Relaxed structures from a DFT study of Mg on Si's site at the 30° Shockley partial in Si (Fd-3m)

They can include metastable forms and reference structures, such as a clean host or a free molecule. Learned potentials proposed many of the starting structures, and made any amorphous part.

The defect in the dipole's cell (MgSi575, charge +2), relaxed in r2SCAN:
576
Lattice="20.5541 -18.8822 0.9265 19.5229 18.8822 -0.7957 0 0 15.3992" pbc="T T T"
Si 11.989 9.025 -0.326
Si 27.566 9.825 -0.257
Si 16.498 5.888 -0.156
Si 25.386 6.668 -0.165
Si 25.362 9.02 -0.182
Si 14.227 9.808 -0.214
Si 14.249 12.179 -0.203
Si 16.551 3.531 -0.085
Si 23.235 3.528 -0.061
Si 23.175 5.882 -0.121
Si 18.723 6.667 -0.126
Si 18.702 9.026 -0.148
Si 20.926 9.806 -0.14
Si 20.933 12.165 -0.117
Si 23.152 12.949 -0.14
Si 16.488 12.959 -0.135
Si 16.541 15.325 -0.068
Si 23.188 15.307 -0.075
Si 21.024 2.741 -0.042
Si 18.785 16.108 -0.035
Si 12.378 -0.408 0.141
Si 18.922 -0.396 0.085
Si 14.551 0.39 0.069
Si 21.13 0.386 0.069
Si 12.42 -2.775 0.267
Si 25.772 -2.754 0.255
Si 10.284 -6.029 0.438
Si 10.28 -3.721 0.435
Si 30.266 -3.555 0.413
Si 30.278 -5.918 0.489
Si 8.045 -6.723 0.555
Si 32.514 -2.93 0.68
Si 5.871 -2.771 0.664
Si 5.948 -0.39 0.841
Si 3.781 0.409 0.933
Mg 32.752 -0.454 1.097
Si 39.519 -0.405 1.068
Si 37.32 0.408 1.101
Si 4.062 2.763 1.163
Si 6.329 3.526 1.241
Si 6.374 5.89 1.32
Si 33.143 3.623 1.441
Si 33.14 5.962 1.493
Si 8.623 6.638 1.518
Si 28.706 6.715 1.628
Si 28.689 9.056 1.64
Si 10.87 9.828 1.575
Si 9.184 -0.621 1.713
Si 10.949 2.694 1.677
Si 30.943 2.866 1.722
Si 13.134 5.878 1.676
Si 26.511 5.892 1.749
Si 15.353 9.029 1.724
Si 24.251 9.798 1.749
Si 13.173 3.515 1.76
Si 26.563 3.536 1.808
Si 19.842 5.882 1.808
Si 15.365 6.666 1.752
Si 22.06 6.662 1.802
Si 22.035 9.017 1.782
Si 17.583 9.812 1.771
Si 24.25 12.149 1.768
Si 17.597 12.174 1.792
Si 19.827 12.954 1.813
Si 17.682 2.744 1.862
Si 24.361 2.741 1.863
Si 19.9 3.525 1.87
Si 19.876 15.313 1.884
Si 22.102 16.106 1.87
Si 15.599 -0.397 2.042
Si 22.288 -0.401 1.983
Si 28.949 -0.39 1.992
Si 11.244 0.369 2.037
Si 17.807 0.391 2.005
Si 24.501 0.386 1.951
Si 17.957 -16.106 2.095
Si 20.186 -15.317 2.078
Si 20.182 -3.532 2.114
Si 15.726 -2.752 2.129
Si 22.403 -2.755 2.12
Si 20.239 -12.958 2.156
Si 22.469 -12.18 2.17
Si 15.829 -12.143 2.208
Si 15.823 -9.795 2.235
Si 22.486 -9.818 2.201
Si 18.041 -9.019 2.197
Si 24.719 -9.045 2.245
Si 18.017 -6.665 2.182
Si 24.709 -6.68 2.224
Si 13.57 -5.901 2.246
Si 20.236 -5.888 2.172
Si 13.526 -3.548 2.193
Si 26.911 -3.533 2.22
Si 26.942 -5.902 2.297
Si 9.165 -2.879 2.326
Si 29.146 -2.732 2.294
Si 29.195 -9.863 2.4
Si 11.387 -9.059 2.356
Si 11.373 -6.721 2.373
Si 31.435 -6.673 2.453
Si 6.938 -5.954 2.496
Si 6.957 -3.615 2.539
Si 33.68 -5.905 2.638
Si 30.943 0.69 2.626
Si 33.692 -3.528 2.671
Si 7.252 0.367 2.689
Si 35.952 -2.758 2.771
Si 2.706 -0.408 2.849
Si 0.514 0.402 2.896
Si 36.099 -0.383 2.959
Si 7.477 2.705 3.15
Si 33.956 0.576 3.3
Si 34.189 2.887 3.389
Si 32.032 6.73 3.44
Si 9.747 3.429 3.535
Si 9.751 5.82 3.475
Si 11.989 9.022 3.526
Si 29.803 3.73 3.601
Si 29.792 6.039 3.571
Si 11.986 6.643 3.575
Si 14.225 9.81 3.636
Si 27.58 9.813 3.589
Si 14.241 12.181 3.649
Si 14.318 2.736 3.725
Si 27.668 2.763 3.738
Si 16.494 5.883 3.693
Si 23.185 5.881 3.724
Si 18.719 6.665 3.723
Si 25.396 6.671 3.679
Si 18.702 9.025 3.698
Si 25.368 9.024 3.664
Si 20.926 9.807 3.707
Si 20.939 12.166 3.727
Si 23.162 12.95 3.705
Si 16.478 12.966 3.711
Si 21.032 2.742 3.803
Si 16.545 3.525 3.765
Si 23.242 3.525 3.783
Si 16.516 15.333 3.776
Si 23.21 15.309 3.767
Si 18.761 16.11 3.811
Si 18.962 -0.394 3.92
Si 25.552 -0.406 3.918
Si 14.441 0.387 3.949
Si 21.17 0.388 3.902
Si 27.742 0.392 3.866
Si 21.272 -16.114 3.995
Si 16.898 -15.28 4.049
Si 23.514 -15.322 4.019
Si 19.06 -2.749 4.029
Si 12.228 -0.426 4.045
Si 23.574 -12.962 4.098
Si 16.92 -12.929 4.121
Si 19.142 -12.159 4.09
Si 19.148 -9.803 4.12
Si 21.372 -9.03 4.122
Si 21.352 -6.671 4.107
Si 16.904 -5.887 4.109
Si 23.579 -5.899 4.133
Si 16.85 -3.534 4.054
Si 23.529 -3.54 4.068
Si 12.414 -2.771 4.123
Si 25.754 -2.755 4.107
Si 25.816 -12.191 4.162
Si 25.842 -9.822 4.183
Si 14.714 -9.02 4.171
Si 14.692 -6.671 4.159
Si 12.508 -9.821 4.253
Si 28.082 -9.046 4.298
Si 28.09 -6.665 4.25
Si 10.242 -5.91 4.293
Si 30.328 -5.847 4.346
Si 10.222 -3.55 4.297
Si 30.34 -3.456 4.288
Si 8.043 -6.722 4.404
Si 5.913 -2.792 4.503
Si 32.617 -2.715 4.627
Si 6.128 -0.429 4.625
Si 3.918 0.392 4.73
Si 39.43 -0.4 4.91
Si 37.21 0.41 4.963
Si 30.892 0.662 5.005
Si 4.082 2.755 5
Si 32.941 -0.393 5.147
Si 6.344 3.518 5.073
Si 6.384 5.887 5.16
Si 33.117 3.684 5.328
Si 33.131 6.008 5.366
Si 8.63 6.642 5.361
Si 10.873 9.836 5.423
Si 10.923 2.679 5.542
Si 30.918 2.94 5.479
Si 13.127 5.866 5.528
Si 28.694 6.735 5.529
Si 28.684 9.07 5.515
Si 13.159 3.499 5.614
Si 26.502 5.9 5.605
Si 15.36 6.657 5.601
Si 22.063 6.661 5.646
Si 15.353 9.021 5.569
Si 22.036 9.016 5.628
Si 17.583 9.808 5.616
Si 24.251 9.795 5.597
Si 24.247 12.146 5.62
Si 17.6 12.172 5.631
Si 17.688 2.744 5.706
Si 24.35 2.744 5.721
Si 19.904 3.526 5.716
Si 26.549 3.545 5.658
Si 19.846 5.882 5.653
Si 19.831 12.954 5.655
Si 19.881 15.314 5.717
Si 22.11 16.107 5.704
Si 15.634 -0.398 5.847
Si 28.929 -0.368 5.784
Si 17.833 0.392 5.825
Si 24.462 0.389 5.84
Si 20.173 -15.321 5.932
Si 22.259 -0.401 5.857
Si 17.939 -16.113 5.961
Si 20.231 -12.96 6.008
Si 22.462 -12.177 6.022
Si 18.015 -6.663 6.038
Si 20.234 -5.888 6.026
Si 13.532 -3.55 6.041
Si 20.178 -3.532 5.968
Si 15.731 -2.751 5.971
Si 22.397 -2.755 5.974
Si 11.093 0.349 5.986
Si 15.829 -12.135 6.066
Si 15.824 -9.789 6.09
Si 22.485 -9.815 6.051
Si 18.042 -9.016 6.051
Si 24.719 -9.039 6.097
Si 24.713 -6.674 6.073
Si 13.574 -5.902 6.088
Si 26.947 -5.888 6.147
Si 26.915 -3.521 6.069
Si 29.149 -2.704 6.145
Si 29.201 -9.857 6.247
Si 11.386 -9.058 6.183
Si 11.375 -6.722 6.175
Si 31.444 -6.663 6.308
Si 6.933 -5.958 6.35
Si 9.141 -2.871 6.301
Si 6.941 -3.62 6.417
Si 33.687 -5.899 6.495
Si 33.722 -3.526 6.57
Si 2.753 -0.404 6.628
Si 7.095 0.396 6.635
Si 35.984 -2.763 6.652
Si 0.551 0.401 6.685
Si 36.155 -0.4 6.92
Si 9.144 -0.619 6.952
Si 7.449 2.724 7.017
Si 33.962 0.428 7.101
Si 34.159 2.794 7.202
Si 9.745 5.827 7.327
Si 32.019 6.752 7.309
Si 9.732 3.44 7.389
Si 29.817 5.948 7.428
Si 11.983 6.644 7.423
Si 11.992 9.023 7.371
Si 27.564 9.831 7.444
Si 29.832 3.598 7.459
Si 16.502 5.883 7.539
Si 25.384 6.67 7.533
Si 18.705 9.025 7.546
Si 25.36 9.021 7.517
Si 14.231 9.805 7.48
Si 14.257 12.174 7.492
Si 14.333 2.736 7.572
Si 27.654 2.773 7.589
Si 16.554 3.527 7.612
Si 23.232 3.529 7.637
Si 23.174 5.883 7.577
Si 18.726 6.666 7.57
Si 20.928 9.805 7.555
Si 20.935 12.163 7.575
Si 16.497 12.949 7.561
Si 23.154 12.948 7.555
Si 16.557 15.31 7.631
Si 23.188 15.306 7.617
Si 27.813 0.424 7.7
Si 21.022 2.742 7.657
Si 18.798 16.103 7.661
Si 21.282 -16.117 7.836
Si 12.38 -0.409 7.84
Si 18.922 -0.395 7.782
Si 25.615 -0.398 7.761
Si 14.554 0.389 7.769
Si 21.131 0.387 7.765
Si 16.859 -15.309 7.909
Si 23.524 -15.327 7.855
Si 23.579 -12.966 7.94
Si 19.132 -12.171 7.943
Si 16.84 -3.531 7.906
Si 23.532 -3.538 7.917
Si 19.051 -2.749 7.881
Si 16.909 -12.95 7.975
Si 25.822 -12.197 8.004
Si 19.146 -9.812 7.97
Si 25.844 -9.827 8.03
Si 14.707 -9.021 8.026
Si 21.37 -9.033 7.973
Si 14.681 -6.671 8.014
Si 21.355 -6.674 7.956
Si 16.894 -5.885 7.961
Si 23.581 -5.897 7.983
Si 12.421 -2.775 7.966
Si 25.757 -2.751 7.958
Si 12.488 -9.791 8.114
Si 28.082 -9.047 8.146
Si 28.087 -6.667 8.1
Si 10.284 -6.029 8.138
Si 10.28 -3.72 8.134
Si 30.326 -3.454 8.144
Si 30.322 -5.845 8.197
Si 8.043 -6.72 8.255
Si 5.872 -2.773 8.358
Si 32.596 -2.721 8.502
Si 5.95 -0.392 8.524
Si 3.786 0.41 8.61
Si 39.561 -0.412 8.747
Si 37.378 0.398 8.794
Si 4.063 2.762 8.856
Si 6.33 3.527 8.936
Si 32.812 -0.384 8.99
Si 6.376 5.892 9.016
Si 33.117 3.621 9.164
Si 33.133 5.96 9.2
Si 8.625 6.642 9.214
Si 28.691 6.739 9.346
Si 10.874 9.831 9.269
Si 9.18 -0.62 9.409
Si 10.949 2.693 9.375
Si 30.911 2.882 9.396
Si 13.136 5.875 9.372
Si 15.368 6.656 9.447
Si 15.36 9.016 9.413
Si 28.681 9.074 9.35
Si 24.251 9.8 9.45
Si 13.173 3.512 9.458
Si 26.547 3.547 9.516
Si 19.843 5.883 9.508
Si 26.501 5.902 9.455
Si 22.061 6.663 9.503
Si 22.035 9.018 9.482
Si 17.588 9.803 9.468
Si 17.608 12.164 9.488
Si 24.249 12.151 9.467
Si 19.836 12.948 9.509
Si 17.683 2.745 9.563
Si 24.35 2.745 9.568
Si 19.902 3.526 9.571
Si 19.888 15.305 9.579
Si 22.112 16.103 9.566
Si 15.602 -0.396 9.742
Si 22.27 -0.401 9.691
Si 28.834 -0.381 9.679
Si 11.242 0.368 9.736
Si 17.811 0.392 9.707
Si 24.473 0.39 9.667
Si 17.968 -16.115 9.798
Si 20.191 -15.319 9.776
Si 20.177 -3.534 9.814
Si 22.395 -2.755 9.82
Si 15.727 -2.75 9.83
Si 20.241 -12.96 9.855
Si 15.822 -12.15 9.916
Si 22.47 -12.18 9.869
Si 15.822 -9.8 9.938
Si 22.487 -9.819 9.899
Si 18.038 -9.023 9.898
Si 24.719 -9.044 9.944
Si 18.015 -6.668 9.883
Si 24.708 -6.681 9.922
Si 13.569 -5.897 9.947
Si 20.232 -5.89 9.872
Si 13.525 -3.545 9.894
Si 26.902 -3.532 9.92
Si 26.939 -5.896 9.998
Si 9.163 -2.879 10.024
Si 29.126 -2.713 10.001
Si 30.895 0.615 9.982
Si 29.2 -9.858 10.097
Si 11.382 -9.047 10.065
Si 11.37 -6.711 10.078
Si 31.45 -6.669 10.15
Si 6.937 -5.953 10.198
Si 6.954 -3.614 10.239
Si 33.7 -5.917 10.333
Si 33.749 -3.55 10.402
Si 7.244 0.366 10.384
Si 36.014 -2.779 10.487
Si 2.741 -0.41 10.533
Si 0.564 0.399 10.575
Si 36.302 -0.424 10.703
Si 34.139 0.379 10.797
Si 7.474 2.704 10.847
Si 34.207 2.759 11.025
Si 32.028 6.726 11.143
Si 9.745 3.427 11.232
Si 9.75 5.817 11.172
Si 11.991 9.017 11.219
Si 29.801 3.714 11.29
Si 29.791 6.026 11.27
Si 11.985 6.638 11.271
Si 14.234 9.784 11.324
Si 27.577 9.818 11.301
Si 14.262 12.145 11.329
Si 14.318 2.737 11.426
Si 27.661 2.765 11.439
Si 16.494 5.884 11.394
Si 23.182 5.883 11.43
Si 18.72 6.665 11.424
Si 25.393 6.676 11.387
Si 18.703 9.024 11.401
Si 25.364 9.027 11.369
Si 20.927 9.807 11.408
Si 20.94 12.166 11.43
Si 16.494 12.942 11.413
Si 23.162 12.95 11.407
Si 21.031 2.743 11.508
Si 16.545 3.525 11.466
Si 23.241 3.527 11.491
Si 16.549 15.304 11.488
Si 23.211 15.31 11.47
Si 18.789 16.099 11.514
Si 18.962 -0.393 11.627
Si 25.537 -0.403 11.632
Si 14.441 0.388 11.649
Si 21.169 0.389 11.615
Si 27.712 0.395 11.579
Si 21.284 -16.115 11.692
Si 16.887 -15.315 11.747
Si 23.521 -15.322 11.715
Si 19.059 -2.749 11.731
Si 12.225 -0.424 11.745
Si 16.919 -12.956 11.819
Si 23.578 -12.962 11.796
Si 19.138 -12.171 11.788
Si 19.145 -9.812 11.818
Si 21.369 -9.035 11.82
Si 21.349 -6.677 11.804
Si 16.903 -5.888 11.809
Si 23.574 -5.903 11.831
Si 16.849 -3.535 11.754
Si 23.522 -3.544 11.766
Si 12.412 -2.769 11.823
Si 25.741 -2.754 11.806
Si 25.819 -12.192 11.859
Si 25.844 -9.824 11.881
Si 14.713 -9.023 11.872
Si 14.691 -6.673 11.86
Si 28.092 -6.668 11.945
Si 12.506 -9.823 11.956
Si 28.083 -9.048 11.994
Si 10.239 -5.905 11.997
Si 30.33 -5.852 12.037
Si 10.219 -3.545 11.998
Si 30.349 -3.462 11.975
Si 8.04 -6.717 12.111
Si 5.913 -2.791 12.205
Si 32.638 -2.743 12.317
Si 6.128 -0.428 12.33
Si 3.919 0.39 12.437
Si 30.968 0.596 12.442
Si 39.545 -0.417 12.609
Si 33.037 -0.411 12.689
Si 37.379 0.394 12.651
Si 4.082 2.753 12.701
Si 6.344 3.515 12.773
Si 6.383 5.883 12.859
Si 33.144 3.615 12.971
Si 33.142 5.956 13.039
Si 30.95 2.849 13.114
Si 8.629 6.635 13.059
Si 10.871 9.824 13.118
Si 10.921 2.681 13.242
Si 13.125 5.867 13.228
Si 28.705 6.714 13.234
Si 28.688 9.056 13.218
Si 13.157 3.5 13.314
Si 26.505 5.897 13.309
Si 15.359 6.657 13.303
Si 15.352 9.022 13.273
Si 22.033 9.018 13.332
Si 17.584 9.805 13.321
Si 24.249 9.798 13.301
Si 24.245 12.148 13.324
Si 17.603 12.167 13.343
Si 29.017 -0.376 13.423
Si 17.686 2.746 13.409
Si 24.357 2.742 13.426
Si 19.903 3.527 13.419
Si 26.557 3.542 13.364
Si 19.843 5.883 13.356
Si 22.061 6.663 13.35
Si 19.833 12.951 13.361
Si 19.887 15.311 13.429
Si 22.114 16.107 13.411
Si 15.632 -0.397 13.548
Si 17.831 0.393 13.529
Si 20.189 -15.316 13.63
Si 22.269 -0.401 13.57
Si 24.475 0.387 13.561
Si 17.97 -16.118 13.651
Si 20.24 -12.957 13.705
Si 22.468 -12.176 13.721
Si 22.486 -9.815 13.749
Si 18.04 -9.022 13.748
Si 18.015 -6.668 13.736
Si 20.234 -5.89 13.725
Si 13.531 -3.551 13.741
Si 20.179 -3.534 13.668
Si 15.73 -2.752 13.671
Si 22.398 -2.756 13.675
Si 11.09 0.351 13.686
Si 15.829 -12.15 13.756
Si 15.823 -9.799 13.786
Si 24.719 -9.043 13.794
Si 24.71 -6.678 13.768
Si 13.573 -5.903 13.788
Si 26.943 -5.898 13.841
Si 26.909 -3.528 13.756
Si 29.144 -2.724 13.823
Si 29.197 -9.866 13.944
Si 11.386 -9.061 13.884
Si 11.374 -6.723 13.875
Si 31.44 -6.678 13.998
Si 9.139 -2.869 14.003
Si 6.93 -5.954 14.055
Si 6.939 -3.617 14.121
Si 33.701 -5.955 14.162
Si 33.739 -3.604 14.229
Si 35.986 -2.773 14.334
Si 7.089 0.396 14.343
Si 2.766 -0.405 14.352
Si 0.568 0.395 14.415
Si 36.252 -0.406 14.538
Si 34.124 0.449 14.584
Si 9.14 -0.617 14.657
Si 7.447 2.724 14.719
Si 34.196 2.791 14.867
Si 9.744 5.827 15.028
Si 32.034 6.722 14.984
Si 9.731 3.44 15.09
Si 29.878 3.519 15.13
Si 29.843 5.89 15.116
Si 11.982 6.645 15.124
Si 14.33 2.737 15.272
Si 27.681 2.755 15.283
Si 27.923 0.412 15.384
Si 21.285 -16.119 15.539
Si 25.687 -0.399 15.461
Si 16.88 -15.297 15.591
Si 23.524 -15.332 15.559
Si 23.575 -12.972 15.641
Si 19.141 -12.164 15.639
Si 16.841 -3.533 15.605
Si 23.541 -3.534 15.615
Si 19.052 -2.75 15.581
Si 16.921 -12.942 15.668
Si 25.816 -12.211 15.705
Si 19.15 -9.807 15.669
Si 25.831 -9.845 15.729
Si 14.708 -9.027 15.72
Si 21.375 -9.029 15.672
Si 14.681 -6.676 15.711
Si 21.359 -6.67 15.655
Si 16.894 -5.888 15.659
Si 23.587 -5.895 15.681
Si 12.493 -9.813 15.803
Si 28.065 -9.081 15.845
Si 28.055 -6.712 15.794
